Relaxed structures: Pnma HfSi(001) on Pnma P2O5(100)

4 cells of HfSi(001) on 3 of P2O5(100), with [100] along [001]; the film is strained by +3.5% and −2.5% in the plane and +0.0% along its normal. The learned potential PET-MAD placed the film on the substrate, for up to three pairs of terminations. DFT then relaxed up to 6 Å on each side of the interface, with the rest of the substrate held and the rest of the film rigid, and the same atoms of each slab alone.

The interface (40 Hf, 120 O, 48 P and 40 Si atoms), relaxed in r2SCAN+rVV10:
248
Lattice="0 7.0947 0 -14.6626 0 0 0 0 46.08" pbc="T T F"
O -11.012 6.561 6.801
O -6.124 6.561 6.801
O -1.236 6.561 6.801
P -10.997 5.934 8.095
P -6.109 5.934 8.095
P -1.222 5.934 8.095
O -14.657 4.971 8.377
O -12.212 4.96 8.393
O -9.769 4.971 8.377
O -7.324 4.96 8.393
O -4.882 4.971 8.377
O -2.437 4.96 8.393
O -10.997 2.228 8.501
O -6.11 2.228 8.501
O -1.222 2.228 8.501
P -13.44 4.912 9.384
P -8.553 4.912 9.384
P -3.665 4.912 9.384
O -10.995 6.874 9.379
O -6.108 6.874 9.379
O -1.22 6.874 9.379
P -10.998 1.339 9.637
P -6.11 1.339 9.637
P -1.223 1.339 9.637
O -13.445 3.374 9.735
O -8.558 3.374 9.735
O -3.67 3.374 9.735
O -13.443 5.878 10.459
O -8.556 5.878 10.459
O -3.668 5.878 10.459
O -14.655 1.429 10.628
O -12.229 1.428 10.627
O -9.767 1.429 10.628
O -7.342 1.428 10.627
O -4.88 1.429 10.628
O -2.454 1.428 10.627
P -13.442 2.371 10.945
P -8.555 2.371 10.945
P -3.667 2.371 10.945
O -10.997 4.155 11.296
O -6.11 4.155 11.296
O -1.222 4.155 11.296
O -13.442 2.894 12.302
O -8.554 2.894 12.302
O -3.667 2.894 12.302
P -10.996 4.648 12.665
P -6.109 4.648 12.665
P -1.221 4.648 12.665
O -12.212 5.58 13.012
O -9.782 5.58 13.012
O -7.324 5.58 13.012
O -4.895 5.58 13.012
O -2.436 5.58 13.012
O -0.007 5.58 13.012
O -10.997 1.127 13.095
O -6.109 1.127 13.095
O -1.222 1.127 13.095
O -10.997 3.616 13.843
O -6.109 3.616 13.843
O -1.222 3.616 13.843
P -13.441 5.626 13.992
P -8.553 5.626 13.992
P -3.666 5.626 13.992
P -10.997 2.079 14.177
P -6.109 2.079 14.177
P -1.222 2.079 14.177
O -13.441 0.069 14.325
O -8.553 0.069 14.325
O -3.666 0.069 14.325
O -13.441 4.675 15.074
O -8.553 4.675 15.074
O -3.666 4.675 15.074
O -14.655 2.033 15.157
O -12.226 2.033 15.157
O -9.768 2.033 15.157
O -7.338 2.033 15.157
O -4.88 2.033 15.157
O -2.451 2.033 15.157
P -13.441 1.107 15.497
P -8.553 1.107 15.497
P -3.666 1.107 15.497
O -10.997 6.475 15.825
O -6.109 6.475 15.825
O -1.222 6.475 15.825
O -13.441 0.62 16.867
O -8.553 0.62 16.867
O -3.666 0.62 16.867
P -10.997 5.988 17.195
P -6.109 5.988 17.195
P -1.222 5.988 17.195
O -12.212 5.062 17.535
O -9.782 5.062 17.535
O -7.324 5.062 17.535
O -4.895 5.062 17.535
O -2.436 5.062 17.535
O -0.007 5.062 17.535
O -10.997 2.42 17.618
O -6.109 2.42 17.618
O -1.222 2.42 17.618
O -10.997 7.026 18.366
O -6.109 7.026 18.366
O -1.222 7.026 18.366
P -13.441 5.016 18.515
P -8.553 5.016 18.515
P -3.666 5.016 18.515
P -10.997 1.468 18.7
P -6.109 1.468 18.7
P -1.222 1.468 18.7
O -13.441 3.479 18.849
O -8.553 3.479 18.849
O -3.666 3.479 18.849
O -13.441 5.967 19.597
O -8.553 5.967 19.597
O -3.666 5.967 19.597
O -14.655 1.515 19.68
O -12.226 1.515 19.68
O -9.768 1.515 19.68
O -7.338 1.515 19.68
O -4.88 1.515 19.68
O -2.451 1.515 19.68
P -13.44 2.448 20.034
P -8.553 2.447 20.023
P -3.667 2.448 20.034
O -10.981 4.27 20.3
O -6.122 4.271 20.303
O -1.22 4.059 20.585
O -13.404 2.94 21.401
O -3.698 2.941 21.401
O -8.55 2.959 21.386
P -10.979 4.805 21.653
P -6.125 4.807 21.656
P -1.222 4.619 21.93
O -12.216 5.701 22.002
O -4.889 5.703 22.003
O -9.785 5.78 21.969
O -7.319 5.782 21.97
O -10.938 1.272 22.181
O -6.166 1.271 22.181
O -2.429 5.611 22.181
O -0.014 5.61 22.178
O -1.221 1.205 22.476
O -10.894 3.801 22.857
O -6.209 3.8 22.858
P -8.552 5.841 22.953
P -13.387 5.752 23.074
P -3.718 5.752 23.076
O -8.552 0.311 23.237
P -10.974 2.278 23.217
P -6.131 2.277 23.218
O -1.222 3.676 23.22
O -13.409 0.228 23.328
O -3.696 0.228 23.328
P -1.221 2.111 23.608
O -12.271 2.303 24.11
O -4.834 2.304 24.112
O -8.553 4.948 24.086
O -13.274 4.878 24.215
O -3.832 4.879 24.218
O -9.797 2.184 24.293
O -7.308 2.185 24.294
P -8.552 1.251 24.496
P -13.254 1.167 24.598
P -3.85 1.168 24.597
O -14.645 1.938 24.655
O -2.461 1.939 24.655
O -12.696 0.472 25.753
O -4.406 0.472 25.754
O -8.55 0.554 25.767
Si -14.047 4.751 27.703
Si -10.396 4.818 27.691
Si -6.702 4.817 27.69
Si -3.051 4.751 27.703
Hf -12.265 6.655 27.75
Hf -8.549 6.66 27.745
Hf -4.833 6.655 27.75
Hf -1.218 6.575 27.9
Si -14.065 1.293 28.79
Si -10.393 1.285 28.772
Si -6.705 1.285 28.772
Si -3.032 1.293 28.79
Hf -1.218 3.335 28.998
Hf -12.203 3.351 28.993
Hf -8.549 3.366 28.97
Hf -4.894 3.351 28.993
Si -12.216 0.708 30.328
Si -8.549 0.711 30.316
Si -4.882 0.708 30.328
Hf -14.053 5.83 30.305
Hf -10.383 5.833 30.296
Hf -6.714 5.833 30.296
Hf -3.045 5.83 30.305
Si -1.217 0.715 30.367
Si -12.209 4.244 31.506
Si -8.549 4.245 31.5
Si -4.888 4.244 31.506
Si -1.217 4.236 31.514
Hf -10.378 2.249 31.554
Hf -6.719 2.249 31.554
Hf -14.039 2.256 31.564
Hf -3.059 2.256 31.564
Hf -12.214 6.864 32.873
Hf -8.549 6.864 32.873
Hf -4.883 6.864 32.873
Hf -1.218 6.864 32.873
Si -14.047 4.871 32.965
Si -10.382 4.871 32.965
Si -6.716 4.871 32.965
Si -3.05 4.871 32.965
Si -14.047 1.324 34.111
Si -10.382 1.324 34.111
Si -6.716 1.324 34.111
Si -3.05 1.324 34.111
Hf -12.214 3.316 34.202
Hf -8.549 3.316 34.202
Hf -4.883 3.316 34.202
Hf -1.217 3.316 34.202
Hf -14.048 5.837 35.495
Hf -10.382 5.837 35.495
Hf -6.716 5.837 35.495
Hf -3.051 5.837 35.495
Si -12.215 0.728 35.551
Si -8.55 0.728 35.551
Si -4.884 0.728 35.551
Si -1.218 0.728 35.551
Si -12.216 4.299 36.743
Si -8.55 4.299 36.743
Si -4.884 4.299 36.743
Si -1.218 4.299 36.743
Hf -14.048 2.304 36.769
Hf -10.383 2.304 36.769
Hf -6.717 2.304 36.769
Hf -3.051 2.304 36.769
Hf -12.216 6.904 38.081
Hf -8.551 6.904 38.081
Hf -4.885 6.904 38.081
Hf -1.219 6.904 38.081
Si -14.048 4.891 38.308
Si -10.383 4.891 38.308
Si -6.717 4.891 38.308
Si -3.051 4.891 38.308
Hf -12.217 3.113 39.236
Hf -8.551 3.113 39.236
Hf -4.886 3.113 39.236
Hf -1.22 3.113 39.236
Si -14.048 1.263 39.338
Si -10.382 1.263 39.338
Si -6.716 1.263 39.338
Si -3.051 1.263 39.338

The strained slab of Pnma HfSi(001) alone (40 Hf and 40 Si atoms), relaxed in r2SCAN+rVV10:
80
Lattice="0 7.0947 0 -14.6626 0 0 0 0 25.6" pbc="T T F"
Si -14.043 4.872 6.966
Si -10.377 4.872 6.966
Si -6.712 4.872 6.966
Si -3.046 4.872 6.966
Hf -12.21 6.707 7.098
Hf -8.544 6.707 7.098
Hf -4.879 6.707 7.098
Hf -1.213 6.707 7.098
Si -14.043 1.394 8.005
Si -10.377 1.394 8.005
Si -6.712 1.394 8.005
Si -3.046 1.394 8.005
Hf -12.21 3.447 8.258
Hf -8.544 3.447 8.258
Hf -4.879 3.447 8.258
Hf -1.213 3.447 8.258
Si -12.21 0.826 9.598
Si -8.544 0.826 9.598
Si -4.879 0.826 9.598
Si -1.213 0.826 9.598
Hf -14.043 5.947 9.554
Hf -10.377 5.947 9.554
Hf -6.711 5.947 9.554
Hf -3.046 5.947 9.554
Hf -14.043 2.361 10.82
Hf -10.377 2.361 10.82
Hf -6.711 2.361 10.82
Hf -3.046 2.361 10.82
Si -12.21 4.351 10.772
Si -8.544 4.351 10.772
Si -4.879 4.351 10.772
Si -1.213 4.351 10.772
Hf -12.21 6.972 12.135
Hf -8.544 6.972 12.135
Hf -4.878 6.972 12.135
Hf -1.213 6.972 12.135
Si -14.043 4.979 12.227
Si -10.377 4.979 12.227
Si -6.711 4.979 12.227
Si -3.046 4.979 12.227
Si -14.043 1.432 13.373
Si -10.377 1.432 13.373
Si -6.711 1.432 13.373
Si -3.046 1.432 13.373
Hf -12.21 3.424 13.464
Hf -8.544 3.424 13.464
Hf -4.878 3.424 13.464
Hf -1.213 3.424 13.464
Si -12.211 0.836 14.812
Si -8.545 0.836 14.812
Si -4.879 0.836 14.812
Si -1.214 0.836 14.812
Hf -14.043 5.945 14.758
Hf -10.377 5.945 14.758
Hf -6.712 5.945 14.758
Hf -3.046 5.945 14.758
Hf -14.044 2.412 16.031
Hf -10.378 2.412 16.031
Hf -6.713 2.412 16.031
Hf -3.047 2.412 16.031
Si -12.211 4.407 16.005
Si -8.545 4.407 16.005
Si -4.88 4.407 16.005
Si -1.214 4.407 16.005
Hf -12.212 7.012 17.343
Hf -8.546 7.012 17.343
Hf -4.88 7.012 17.343
Hf -1.215 7.012 17.343
Si -14.043 4.999 17.57
Si -10.378 4.999 17.57
Si -6.712 4.999 17.57
Si -3.046 4.999 17.57
Hf -12.212 3.221 18.498
Hf -8.547 3.221 18.498
Hf -4.881 3.221 18.498
Hf -1.215 3.221 18.498
Si -14.043 1.371 18.6
Si -10.377 1.371 18.6
Si -6.712 1.371 18.6
Si -3.046 1.371 18.6
